Relaxed structures from a DFT study of these cases:
- (benzene)(1,3-cyclohexadiene)ruthenium adsorbed on amorphous WO3 with 4.1 OH per nm² (a model of tungsten's native oxide)
- the reaction O-H* + Ru(C6H6)(chd) → O-Ru(C6H6)(chd·H)* (Ru(C6H6)(chd) = (benzene)(1,3-cyclohexadiene)ruthenium) on amorphous WO3 with 4.1 OH per nm² (a model of tungsten's native oxide)
- the reaction O-H* + Ru(C6H6)(chd) → O-Ru(chd)(C6H6·H)* (Ru(C6H6)(chd) = (benzene)(1,3-cyclohexadiene)ruthenium) on amorphous WO3 with 4.1 OH per nm² (a model of tungsten's native oxide)
- the reaction Ru(C6H6)(chd) → C12H13Ru* + H* (by C-H scission; Ru(C6H6)(chd) = (benzene)(1,3-cyclohexadiene)ruthenium) on amorphous WO3 with 4.1 OH per nm² (a model of tungsten's native oxide)
- the reaction Ru(C6H6)(chd) → Ru(C6H6)* + chd (Ru(C6H6)(chd) = (benzene)(1,3-cyclohexadiene)ruthenium) on amorphous WO3 with 4.1 OH per nm² (a model of tungsten's native oxide)

They can include metastable forms and reference structures, such as a clean host or a free molecule. Learned potentials proposed many of the starting structures, and made any amorphous part.

A slab (C12H20O75RuW24), relaxed in r2SCAN+rVV10 with the first 41 atoms held:
132
Lattice="13 0 0 -6.5 11.2583 0 0 0 32.5" pbc="T T F"
O 9.265 6.312 6
O 4.03 7.802 6.834
O 5.082 1.396 6.901
O 6.802 7.093 6.996
W 8.525 6.497 7.505
O 9.619 2.319 7.848
W 5.19 7.299 7.954
O -4.59 11.031 8.09
O 8.461 4.839 8.161
O -3.351 7.589 8.39
W 5.209 1.922 8.495
O -0.436 8.037 8.542
O 4.078 3.421 8.591
O 6.772 2.964 8.651
O 0 2.267 8.779
O 4.562 5.848 8.786
O 1.914 5.646 9.039
W 8.707 3.062 9.056
O 5.324 8.605 9.173
O 6.236 0.538 9.312
O -2.498 9.728 9.434
O 3.776 1.086 9.534
O 7.17 6.813 9.628
W -1.751 8.041 9.59
W 3.144 4.679 9.686
W -3.952 10.958 9.659
O -5.116 9.355 10.006
O -2.032 6.262 10.066
O 8.383 1.628 10.191
O 9.856 3.882 10.182
O 2.038 3.284 10.321
W 0.402 2.379 10.408
O 1.269 0.734 10.642
W 6.707 8.163 10.662
O -0.513 4.042 10.75
W 7.045 0.512 11.014
O 11.819 1.503 11.228
O 2.555 7.682 11.188
O 1.342 10.29 11.179
O 3.686 5.254 11.292
O -0.996 8.367 11.286
O 5.69 9.835 11.319
W -1.934 4.934 11.448
O 5.277 7.297 11.642
O 5.37 0.181 11.744
O -3.507 10.401 11.785
O 9.244 5.732 12.025
O 7.758 7.877 12.184
W 5.133 11.236 12.229
O -1.008 6.107 12.441
W 3.58 7.04 12.367
O 7.255 1.654 12.505
O 3.248 1.689 12.647
O 3.484 10.957 12.728
O 0.648 2.826 12.849
O 10.621 3.735 12.772
W 3.887 0.144 12.952
W -0.715 8.153 13.179
W 8.741 6.801 13.36
O -2.714 7.681 13.443
O 1.002 8.659 13.367
O 2.371 6.003 13.467
O 3.583 8.446 13.577
O -1.374 9.691 13.656
O 6.139 11.206 13.676
O 7.258 5.857 14.038
O 4.654 5.856 14.103
O 5.316 0.921 14.244
W 6.792 1.921 14.331
O 6.056 3.503 14.291
O 8.62 2.89 14.359
O 1.431 11.24 14.413
W 0.729 3.255 14.529
W 2.4 9.771 14.451
O -3.697 10.903 14.539
O 10.957 1.766 14.646
O 9.689 5.45 14.648
O 2.609 3.506 14.713
W 10.16 3.704 14.696
O -0.895 4.076 14.763
O -0.574 7.159 14.837
O 8.148 8.216 14.788
H -1.388 6.672 15.041
W 3.093 5.313 15.102
H 0.489 5.795 15.418
O 3.964 10.473 15.356
O 0.449 1.779 15.484
O 1.115 5.045 15.548
W 6.101 5.457 15.461
W -4.679 9.793 15.596
W 11.771 0.503 15.652
O 1.808 9.002 15.875
O 6.708 10.485 16.125
O 7.096 1.855 16.195
O 4.448 4.671 16.184
O 2.886 6.751 16.211
H 2.303 7.562 16.189
O 6.123 6.935 16.291
H 4.431 1.949 16.428
O 10.197 3.496 16.546
H 7.219 3.47 16.586
O 7.164 4.464 16.599
H -1.179 10.891 16.684
H 6.716 1.275 16.933
H 10.62 2.761 17.035
O -3.79 9.492 17.008
H 8.823 0.192 17.232
H 3.146 1.074 17.229
O 11.378 1.091 17.214
C 4.181 1.426 17.351
C 5.074 0.208 17.575
C 8.59 0.247 18.286
H 4.943 3.202 18.325
H 8.693 2.425 18.357
H 1.879 9.365 18.487
C 4.28 2.362 18.553
C -1.72 10.687 18.745
H 3.301 2.8 18.793
H -1.769 9.606 18.757
C 8.505 1.519 18.917
C 1.835 10.318 18.998
Ru 6.568 0.451 19.2
C 4.828 1.612 19.747
C 4.581 0.211 19.917
C 8.146 1.583 20.282
C 1.419 10.4 20.35
H 4.908 2.197 20.661
H 8.037 2.546 20.764
H 1.157 9.5 20.891
H -2.083 11.006 20.884
C 7.865 0.4 21.004
H 7.54 0.461 22.034

A slab (C12H20O75RuW24), relaxed in r2SCAN+rVV10 with the first 41 atoms held:
132
Lattice="13 0 0 -6.5 11.2583 0 0 0 32.5" pbc="T T F"
O 9.265 6.312 6
O 4.03 7.802 6.834
O 5.082 1.396 6.901
O 6.802 7.093 6.996
W 8.525 6.497 7.505
O 9.619 2.319 7.848
W 5.19 7.299 7.954
O -4.59 11.031 8.09
O 8.461 4.839 8.161
O -3.351 7.589 8.39
W 5.209 1.922 8.495
O -0.436 8.037 8.542
O 4.078 3.421 8.591
O 6.772 2.964 8.651
O 0 2.267 8.779
O 4.562 5.848 8.786
O 1.914 5.646 9.039
W 8.707 3.062 9.056
O 5.324 8.605 9.173
O 6.236 0.538 9.312
O -2.498 9.728 9.434
O 3.776 1.086 9.534
O 7.17 6.813 9.628
W -1.751 8.041 9.59
W 3.144 4.679 9.686
W -3.952 10.958 9.659
O -5.116 9.355 10.006
O -2.032 6.262 10.066
O 8.383 1.628 10.191
O 9.856 3.882 10.182
O 2.038 3.284 10.321
W 0.402 2.379 10.408
O 1.269 0.734 10.642
W 6.707 8.163 10.662
O -0.513 4.042 10.75
W 7.045 0.512 11.014
O 11.819 1.503 11.228
O 2.555 7.682 11.188
O 1.342 10.29 11.179
O 3.686 5.254 11.292
O -0.996 8.367 11.286
O 5.673 9.831 11.308
W -1.932 4.943 11.441
O 5.255 7.305 11.639
O 5.391 0.157 11.76
O -3.488 10.375 11.774
O 9.23 5.72 11.976
O 7.73 7.864 12.194
W 5.113 11.236 12.212
O -0.995 6.105 12.423
W 3.573 7.047 12.38
O 7.261 1.669 12.526
O 3.242 1.666 12.589
O 3.453 10.994 12.715
O 0.563 2.697 12.831
O 10.635 3.743 12.782
W 3.879 0.135 12.944
W -0.704 8.187 13.169
W 8.784 6.778 13.347
O -2.707 7.706 13.308
O 1.019 8.809 13.297
O 2.303 6.085 13.53
O 3.587 8.475 13.565
O -1.38 9.686 13.744
O 6.112 11.216 13.656
O 7.234 5.896 14.036
O 4.606 5.856 14.086
O 5.287 0.946 14.228
W 6.787 1.898 14.335
O 6.101 3.498 14.36
O 2.558 3.579 14.389
W 2.371 9.803 14.396
O 7.937 0.058 14.467
O 8.664 2.865 14.46
W 0.722 3.184 14.498
O 9.69 5.45 14.531
O -3.727 10.921 14.509
O 11.039 1.845 14.723
W 10.205 3.685 14.691
O -0.775 4.218 14.724
H -0.671 6.182 14.67
O -0.492 7.141 14.711
O -4.708 8.17 14.861
W 3.018 5.301 15.105
O 3.962 10.509 15.309
W 6.058 5.517 15.421
O 0.508 1.726 15.499
W -4.626 9.785 15.608
W 11.796 0.465 15.674
O 1.811 9.027 15.828
O 1.316 4.615 16.009
O 4.394 4.668 16.14
H 2.212 7.586 16.139
O 6.72 10.417 16.075
O 7.033 1.821 16.245
O 2.733 6.734 16.199
O 6.035 7 16.244
H -2.279 6.366 16.388
O 10.28 3.754 16.535
H 0.71 5.164 16.54
H 7.541 1.106 16.641
H 7.183 3.578 16.644
O 7.104 4.557 16.621
O -3.722 9.637 17.037
H -0.205 7.696 17.113
H -2.157 4.284 17.16
O 11.435 0.921 17.271
C -2.143 6.701 17.408
H 0.028 2.969 17.746
C -1.003 7.453 17.805
H 9.18 5.658 18.235
C -3.046 6.386 18.471
C -0.128 3.567 18.635
H 1.814 4.542 18.564
Ru -1.066 5.63 18.946
H 10.887 2.781 18.978
C 0.881 4.44 19.101
H -4.267 8.042 19.072
C -0.996 7.783 19.191
C -1.343 3.443 19.351
C -3.453 7.433 19.484
H -2.416 9.344 19.547
H -0.063 8.184 19.581
C -2.252 8.305 19.858
C 0.651 5.202 20.266
H -3.857 6.931 20.367
C -1.542 4.163 20.558
H 1.393 5.922 20.589
H -2.105 8.323 20.941
C -0.548 5.043 21.019
H 10.521 4.073 21.092
H -0.712 5.635 21.909

A slab (C12H20O75RuW24), relaxed in r2SCAN+rVV10 with the first 41 atoms held:
132
Lattice="13 0 0 -6.5 11.2583 0 0 0 32.5" pbc="T T F"
O 9.265 6.312 6
O 4.03 7.802 6.834
O 5.082 1.396 6.901
O 6.802 7.093 6.996
W 8.525 6.497 7.505
O 9.619 2.319 7.848
W 5.19 7.299 7.954
O -4.59 11.031 8.09
O 8.461 4.839 8.161
O -3.351 7.589 8.39
W 5.209 1.922 8.495
O -0.436 8.037 8.542
O 4.078 3.421 8.591
O 6.772 2.964 8.651
O 0 2.267 8.779
O 4.562 5.848 8.786
O 1.914 5.646 9.039
W 8.707 3.062 9.056
O 5.324 8.605 9.173
O 6.236 0.538 9.312
O -2.498 9.728 9.434
O 3.776 1.086 9.534
O 7.17 6.813 9.628
W -1.751 8.041 9.59
W 3.144 4.679 9.686
W -3.952 10.958 9.659
O -5.116 9.355 10.006
O -2.032 6.262 10.066
O 8.383 1.628 10.191
O 9.856 3.882 10.182
O 2.038 3.284 10.321
W 0.402 2.379 10.408
O 1.269 0.734 10.642
W 6.707 8.163 10.662
O -0.513 4.042 10.75
W 7.045 0.512 11.014
O 11.819 1.503 11.228
O 2.555 7.682 11.188
O 1.342 10.29 11.179
O 3.686 5.254 11.292
O -0.996 8.367 11.286
O 5.69 9.833 11.325
W -1.929 4.933 11.448
O 5.277 7.291 11.64
O 5.376 0.185 11.757
O -3.503 10.406 11.798
O 9.238 5.728 12.031
O 7.749 7.88 12.193
W 5.128 11.238 12.227
O -1.008 6.114 12.441
W 3.582 7.031 12.359
O 7.252 1.663 12.509
O 3.261 1.692 12.664
O 3.475 10.961 12.724
O 10.64 3.743 12.779
O 0.649 2.835 12.87
W 3.893 0.143 12.965
W -0.717 8.155 13.172
W 8.74 6.803 13.359
O -2.721 7.695 13.427
O 1 8.658 13.353
O 2.386 5.999 13.481
O 3.59 8.443 13.566
O -1.37 9.694 13.667
O 6.126 11.221 13.677
O 4.665 5.847 14.117
O 7.264 5.863 14.057
O 5.33 0.925 14.269
W 6.81 1.916 14.326
O 8.626 2.925 14.313
O 6.076 3.497 14.34
W 2.415 9.77 14.429
O 1.428 11.236 14.421
W 0.727 3.257 14.55
O -3.702 10.912 14.552
O 10.941 1.776 14.666
W 10.159 3.721 14.702
O 9.708 5.475 14.655
O 2.607 3.497 14.751
O -0.898 4.08 14.787
O -0.588 7.147 14.828
O 8.16 8.222 14.808
H -1.383 6.61 14.979
W 3.106 5.307 15.114
O 3.965 10.467 15.339
H 0.492 5.808 15.372
O 0.426 1.783 15.509
O 1.115 5.06 15.534
W 6.109 5.463 15.484
W -4.685 9.803 15.606
W 11.752 0.512 15.667
O 1.835 8.963 15.839
O 6.696 10.488 16.123
O 7.19 1.858 16.192
O 4.463 4.661 16.198
O 2.903 6.731 16.245
H 2.365 7.575 16.175
O 6.113 6.947 16.305
O 10.148 3.505 16.547
H 7.303 3.515 16.641
O 7.196 4.497 16.623
H -0.671 10.444 16.609
H 7.142 1.057 16.75
O -3.8 9.527 17.032
H 10.497 2.753 17.065
O 11.324 1.061 17.231
H 0.361 7.166 17.265
H -2.06 7.71 17.329
H 4.977 1.514 17.424
C -0.586 10.829 17.626
H 1.634 10.551 17.662
H 3.891 0.188 17.784
C 4.872 0.599 18.024
C -0.117 7.355 18.215
C 0.739 10.844 18.201
C -1.495 7.662 18.251
Ru -0.402 9.353 19.181
H 1.719 7.22 19.366
C 0.654 7.413 19.403
C 4.963 0.911 19.524
C -2.134 7.989 19.471
H -3.181 8.254 19.482
C 0.767 11.082 19.607
H 5.241 1.961 19.687
H 3.99 0.774 20
C 5.981 0.013 20.198
H 1.689 11.002 20.172
C 0.019 7.699 20.637
C -1.36 8.012 20.661
H 5.947 0.008 21.285
H 0.601 7.753 21.549
H -1.822 8.311 21.593

A slab (C12H20O75RuW24), relaxed in r2SCAN+rVV10 with the first 41 atoms held:
132
Lattice="13 0 0 -6.5 11.2583 0 0 0 32.5" pbc="T T F"
O 9.265 6.312 6
O 4.03 7.802 6.834
O 5.082 1.396 6.901
O 6.802 7.093 6.996
W 8.525 6.497 7.505
O 9.619 2.319 7.848
W 5.19 7.299 7.954
O -4.59 11.031 8.09
O 8.461 4.839 8.161
O -3.351 7.589 8.39
W 5.209 1.922 8.495
O -0.436 8.037 8.542
O 4.078 3.421 8.591
O 6.772 2.964 8.651
O 0 2.267 8.779
O 4.562 5.848 8.786
O 1.914 5.646 9.039
W 8.707 3.062 9.056
O 5.324 8.605 9.173
O 6.236 0.538 9.312
O -2.498 9.728 9.434
O 3.776 1.086 9.534
O 7.17 6.813 9.628
W -1.751 8.041 9.59
W 3.144 4.679 9.686
W -3.952 10.958 9.659
O -5.116 9.355 10.006
O -2.032 6.262 10.066
O 8.383 1.628 10.191
O 9.856 3.882 10.182
O 2.038 3.284 10.321
W 0.402 2.379 10.408
O 1.269 0.734 10.642
W 6.707 8.163 10.662
O -0.513 4.042 10.75
W 7.045 0.512 11.014
O 11.819 1.503 11.228
O 2.555 7.682 11.188
O 1.342 10.29 11.179
O 3.686 5.254 11.292
O -0.996 8.367 11.286
O 5.686 9.834 11.32
W -1.93 4.935 11.45
O 5.277 7.293 11.642
O 5.372 0.19 11.752
O -3.502 10.401 11.796
O 9.246 5.731 12.028
O 7.755 7.877 12.188
W 5.13 11.237 12.227
O -1.002 6.112 12.442
W 3.581 7.035 12.363
O 7.256 1.657 12.512
O 3.243 1.681 12.675
O 3.479 10.961 12.729
O 10.635 3.742 12.778
O 0.651 2.846 12.855
W 3.89 0.136 12.968
W -0.707 8.151 13.173
W 8.744 6.803 13.361
O -2.713 7.686 13.442
O 1.006 8.658 13.352
O 2.384 6.002 13.478
O 3.591 8.446 13.572
O -1.363 9.692 13.657
O 6.14 11.212 13.67
O 7.263 5.857 14.045
O 4.666 5.85 14.111
O 5.326 0.927 14.256
W 6.815 1.912 14.329
O 8.633 2.895 14.337
O 6.084 3.495 14.328
W 2.423 9.773 14.448
O 1.427 11.235 14.43
W 0.733 3.263 14.536
O 10.961 1.771 14.642
O -3.678 10.89 14.569
O 2.613 3.504 14.734
W 10.165 3.711 14.703
O 9.696 5.457 14.652
O -0.894 4.078 14.786
O -0.569 7.164 14.841
O 8.155 8.206 14.8
H -1.384 6.674 15.037
W 3.108 5.311 15.112
H 0.499 5.809 15.398
O 3.968 10.476 15.356
O 0.456 1.779 15.481
O 1.121 5.058 15.541
W 6.113 5.463 15.474
W -4.685 9.784 15.61
W 11.777 0.514 15.65
O 1.82 8.963 15.841
H -0.57 10.374 16.006
O 6.698 10.482 16.116
O 7.124 1.851 16.208
O 4.465 4.66 16.191
O 2.907 6.738 16.236
H 2.333 7.556 16.198
O 6.12 6.946 16.294
O 10.165 3.489 16.548
H 7.272 3.505 16.627
O 7.192 4.491 16.616
H 7.093 1.099 16.837
H 4.766 1.098 16.976
O -3.836 9.49 17.046
C -0.927 10.343 17.027
H 10.542 2.743 17.057
H 8.915 0.17 17.193
O 11.391 1.108 17.209
H -0.262 8.301 17.35
C 4.917 0.21 17.579
C -0.757 9.156 17.789
H 3.181 9.281 18.116
C 2.23 11.192 18.237
H 8.188 2.043 18.714
C 3.149 10.13 18.803
C 4.514 0.193 18.932
H 4.171 10.527 18.852
Ru 0.179 10.857 18.891
C 8.28 1.018 19.057
C -1.208 9.13 19.122
H 4.057 1.068 19.375
H -1.042 8.25 19.729
C -1.807 10.277 19.7
H 2.418 8.626 20.191
C 2.666 9.69 20.19
C 7.848 0.625 20.354
C 1.441 10.478 20.6
H -2.096 10.263 20.743
H 3.458 9.82 20.94
H 7.39 1.329 21.04
H 0.94 10.117 21.496

A slab (C12H20O75RuW24), relaxed in r2SCAN+rVV10 with the first 41 atoms held:
132
Lattice="13 0 0 -6.5 11.2583 0 0 0 32.5" pbc="T T F"
O 9.265 6.312 6
O 4.03 7.802 6.834
O 5.082 1.396 6.901
O 6.802 7.093 6.996
W 8.525 6.497 7.505
O 9.619 2.319 7.848
W 5.19 7.299 7.954
O -4.59 11.031 8.09
O 8.461 4.839 8.161
O -3.351 7.589 8.39
W 5.209 1.922 8.495
O -0.436 8.037 8.542
O 4.078 3.421 8.591
O 6.772 2.964 8.651
O 0 2.267 8.779
O 4.562 5.848 8.786
O 1.914 5.646 9.039
W 8.707 3.062 9.056
O 5.324 8.605 9.173
O 6.236 0.538 9.312
O -2.498 9.728 9.434
O 3.776 1.086 9.534
O 7.17 6.813 9.628
W -1.751 8.041 9.59
W 3.144 4.679 9.686
W -3.952 10.958 9.659
O -5.116 9.355 10.006
O -2.032 6.262 10.066
O 8.383 1.628 10.191
O 9.856 3.882 10.182
O 2.038 3.284 10.321
W 0.402 2.379 10.408
O 1.269 0.734 10.642
W 6.707 8.163 10.662
O -0.513 4.042 10.75
W 7.045 0.512 11.014
O 11.819 1.503 11.228
O 2.555 7.682 11.188
O 1.342 10.29 11.179
O 3.686 5.254 11.292
O -0.996 8.367 11.286
O 5.684 9.835 11.32
W -1.926 4.936 11.447
O 5.278 7.292 11.642
O 5.376 0.183 11.749
O -3.502 10.404 11.789
O 9.241 5.732 12.032
O 7.751 7.886 12.199
W 5.126 11.239 12.226
O -1.002 6.112 12.438
W 3.582 7.026 12.357
O 7.252 1.652 12.524
O 3.261 1.699 12.637
O 3.471 10.962 12.73
O 10.634 3.741 12.779
O 0.645 2.828 12.864
W 3.889 0.152 12.951
W -0.712 8.163 13.171
O 1.004 8.687 13.338
W 8.745 6.805 13.362
O -2.71 7.684 13.433
O 2.382 6.005 13.487
O 3.593 8.444 13.563
O -1.381 9.694 13.665
O 6.13 11.214 13.671
O 4.665 5.838 14.111
O 7.257 5.872 14.053
O 5.316 0.918 14.257
W 6.807 1.898 14.336
O 8.63 2.894 14.333
O 6.086 3.482 14.369
W 2.422 9.772 14.418
W 0.726 3.25 14.545
O -3.723 10.928 14.527
O 1.436 11.25 14.46
O 10.951 1.766 14.659
O 2.609 3.491 14.731
W 10.158 3.713 14.694
O 9.69 5.459 14.651
O -0.896 4.075 14.786
O -0.553 7.167 14.818
O 8.194 8.214 14.837
W 3.106 5.298 15.112
H -1.366 6.696 15.061
O 3.973 10.46 15.339
H 0.497 5.786 15.426
O 0.434 1.775 15.504
W 6.108 5.474 15.481
O 1.122 5.037 15.552
W -4.672 9.815 15.604
W 11.761 0.505 15.662
O 1.849 8.951 15.819
O 6.701 10.479 16.119
O 7.121 1.852 16.23
O 4.466 4.659 16.194
O 2.905 6.719 16.246
H 2.342 7.542 16.187
O 6.099 6.96 16.296
O 10.162 3.498 16.545
H 7.305 3.54 16.647
O 7.203 4.52 16.625
H 7.452 1.088 16.719
H -0.004 10.338 16.71
H -2.237 7.464 17.034
O -3.766 9.602 17.027
H 10.546 2.759 17.056
O 11.33 1.055 17.227
H 0.235 7.298 17.156
H -1.865 5.799 17.481
C -1.816 6.842 17.83
C 0.027 10.527 17.777
H -2.093 10.982 17.916
H 2.139 10.047 17.963
C -0.376 7.249 18.051
C 1.244 10.351 18.489
C -1.166 10.874 18.459
H -3.505 7.657 18.917
C -2.637 7.027 19.114
H 1.358 6.708 19.32
C 0.303 6.957 19.273
Ru -0.331 9 19.312
H -3.025 6.063 19.469
C 1.249 10.452 19.903
C -1.137 10.99 19.873
C -1.793 7.661 20.203
C -0.466 7.193 20.448
H -2.058 11.186 20.407
H 2.165 10.27 20.451
C 0.064 10.809 20.594
H -2.346 8.02 21.067
H -0.024 7.126 21.436
H 0.063 10.874 21.674

A slab (C6H12O75RuW24), relaxed in r2SCAN+rVV10 with the first 41 atoms held:
118
Lattice="13 0 0 -6.5 11.2583 0 0 0 32.5" pbc="T T F"
O 9.265 6.312 6
O 4.03 7.802 6.834
O 5.083 1.396 6.901
O 6.802 7.093 6.996
W 8.525 6.497 7.505
O 9.619 2.319 7.848
W 5.19 7.299 7.954
O -4.59 11.031 8.09
O 8.461 4.839 8.161
O -3.351 7.589 8.39
W 5.209 1.922 8.495
O -0.436 8.037 8.541
O 4.078 3.421 8.591
O 6.772 2.964 8.651
O 0 2.267 8.779
O 4.562 5.848 8.786
O 1.914 5.646 9.039
W 8.707 3.062 9.056
O 5.324 8.605 9.173
O 6.236 0.538 9.312
O -2.498 9.727 9.434
O 3.776 1.086 9.534
O 7.17 6.813 9.628
W -1.751 8.041 9.59
W 3.143 4.679 9.686
W -3.952 10.958 9.659
O -5.116 9.355 10.006
O -2.032 6.262 10.066
O 8.383 1.628 10.191
O 9.856 3.882 10.182
O 2.038 3.284 10.321
W 0.402 2.379 10.408
O 1.269 0.734 10.642
W 6.707 8.163 10.662
O -0.513 4.042 10.75
W 7.045 0.512 11.014
O 11.819 1.503 11.228
O 2.555 7.682 11.188
O 1.342 10.29 11.179
O 3.686 5.254 11.291
O -0.996 8.367 11.286
W -1.93 4.975 11.418
O 5.702 9.845 11.361
O 5.369 0.136 11.737
O 5.28 7.308 11.674
O -3.527 10.383 11.768
O 9.314 5.642 12.111
O 7.781 7.804 12.193
W 3.584 6.992 12.328
W 5.139 11.249 12.257
O -0.985 6.112 12.445
O 7.168 1.663 12.521
O 3.274 1.712 12.584
O 10.699 3.697 12.819
O 3.486 10.949 12.755
W 3.873 0.151 12.901
O 0.596 2.927 13.029
W -0.746 8.13 13.179
W 8.72 6.758 13.401
O 0.954 8.667 13.373
O 2.437 5.96 13.549
O -2.702 7.561 13.553
O 3.529 8.388 13.61
O -1.467 9.644 13.662
O 6.13 11.222 13.727
O 7.261 5.771 14.082
O 8.602 2.74 14.243
O 4.71 5.8 14.19
O 5.256 0.857 14.274
W 6.798 1.747 14.363
O -3.818 10.968 14.434
O 1.394 11.213 14.426
W 10.174 3.486 14.538
W 2.429 9.719 14.451
O 6.111 3.368 14.562
O 10.935 1.698 14.712
W 0.694 3.257 14.715
O -0.547 7.094 14.847
O 8.179 8.21 14.865
O 2.588 3.471 14.953
O 9.641 5.254 14.987
H -1.332 6.531 14.952
O -0.957 3.984 15.086
W 3.108 5.29 15.168
H 0.502 5.893 15.304
O 3.953 10.46 15.378
O 1.094 5.125 15.546
W 6.118 5.326 15.494
O 0.432 1.716 15.599
W -4.675 9.844 15.554
W 11.797 0.43 15.737
O 1.859 8.943 15.879
H 2.392 7.526 16.24
O 6.681 10.381 16.171
O 7.191 1.692 16.266
O 4.501 4.634 16.278
O 2.941 6.693 16.336
O 6.271 6.739 16.434
H 7.471 3.381 16.549
H 7.816 1.026 16.571
O 9.84 3.222 16.574
O 7.43 4.372 16.618
H -2.491 7.794 16.795
O -3.691 9.738 16.945
H 10.456 2.665 17.08
Ru 9.382 5.117 17.158
O 11.379 1.004 17.303
H -0.845 6.018 17.429
C -2.757 7.06 17.543
H 8.203 7.77 17.743
C -1.82 6.05 17.897
C -4.065 7.053 18.074
C -2.231 5.013 18.768
H -1.568 4.171 18.937
C 8.535 5.992 18.923
H 7.49 5.899 19.192
C 9.45 4.978 19.301
H 9.119 4.13 19.885

A slab (C6H12O75RuW24), relaxed in r2SCAN+rVV10 with the first 41 atoms held:
118
Lattice="13 0 0 -6.5 11.2583 0 0 0 32.5" pbc="T T F"
O 9.265 6.312 6
O 4.03 7.802 6.834
O 5.083 1.396 6.901
O 6.802 7.093 6.996
W 8.525 6.497 7.505
O 9.619 2.319 7.848
W 5.19 7.299 7.954
O -4.59 11.031 8.09
O 8.461 4.839 8.161
O -3.351 7.589 8.39
W 5.209 1.922 8.495
O -0.436 8.037 8.541
O 4.078 3.421 8.591
O 6.772 2.964 8.651
O 0 2.267 8.779
O 4.562 5.848 8.786
O 1.914 5.646 9.039
W 8.707 3.062 9.056
O 5.324 8.605 9.173
O 6.236 0.538 9.312
O -2.498 9.727 9.434
O 3.776 1.086 9.534
O 7.17 6.813 9.628
W -1.751 8.041 9.59
W 3.143 4.679 9.686
W -3.952 10.958 9.659
O -5.116 9.355 10.006
O -2.032 6.262 10.066
O 8.383 1.628 10.191
O 9.856 3.882 10.182
O 2.038 3.284 10.321
W 0.402 2.379 10.408
O 1.269 0.734 10.642
W 6.707 8.163 10.662
O -0.513 4.042 10.75
W 7.045 0.512 11.014
O 11.819 1.503 11.228
O 2.555 7.682 11.188
O 1.342 10.29 11.179
O 3.686 5.254 11.291
O -0.996 8.367 11.286
W -1.943 4.985 11.426
O 5.721 9.837 11.383
O 5.371 0.12 11.724
O 5.261 7.304 11.661
O -3.525 10.39 11.749
O 9.328 5.622 12.114
O 7.773 7.782 12.175
W 5.145 11.251 12.262
O -0.984 6.106 12.442
W 3.577 7.028 12.357
O 3.283 1.723 12.543
O 7.146 1.673 12.506
O 3.487 10.963 12.731
O 10.709 3.641 12.782
W 3.869 0.164 12.891
O 0.59 2.909 13.015
W -0.739 8.145 13.186
W 8.725 6.743 13.423
O 0.947 8.681 13.37
O 2.416 5.965 13.517
O -2.703 7.554 13.534
O 3.538 8.416 13.6
O -1.482 9.648 13.664
O 6.107 11.254 13.744
O 7.227 5.758 14.045
O 8.538 2.801 14.208
O 4.687 5.819 14.17
O 5.245 0.86 14.25
O 7.894 0.005 14.42
W 6.784 1.766 14.356
O -3.846 10.994 14.396
W 10.165 3.444 14.496
W 2.452 9.782 14.488
O 6.052 3.371 14.573
O 10.89 1.732 14.72
W 0.667 3.291 14.694
O -0.557 7.096 14.842
O 8.175 8.208 14.847
O 2.571 3.504 14.909
O 9.63 5.257 14.943
H -1.325 6.505 14.921
O -0.963 4.066 15.014
W 3.095 5.311 15.159
H 0.5 5.915 15.324
O 3.929 10.493 15.364
W 6.105 5.332 15.466
W -4.667 9.852 15.534
O 0.405 1.773 15.621
O 1.094 5.145 15.56
W 11.829 0.467 15.794
O 1.807 8.986 15.877
H 2.348 7.57 16.218
O 6.716 10.383 16.186
O 7.17 1.718 16.261
O 4.47 4.667 16.27
O 2.926 6.752 16.276
O 6.266 6.747 16.402
O 9.837 3.248 16.536
H 7.461 3.399 16.529
H 7.791 1.047 16.562
O 7.421 4.39 16.592
H -2.471 7.81 16.75
O -3.641 9.748 16.894
H 10.425 2.676 17.057
Ru 9.385 5.141 17.11
O 11.341 0.991 17.351
H -0.841 6.024 17.393
C -2.747 7.079 17.498
H 8.215 7.799 17.69
C -1.819 6.063 17.856
C -4.057 7.08 18.023
C -2.238 5.029 18.729
H -1.582 4.183 18.901
C 8.534 6.021 18.87
H 7.486 5.934 19.132
C 9.44 5.003 19.255
H 9.102 4.158 19.838
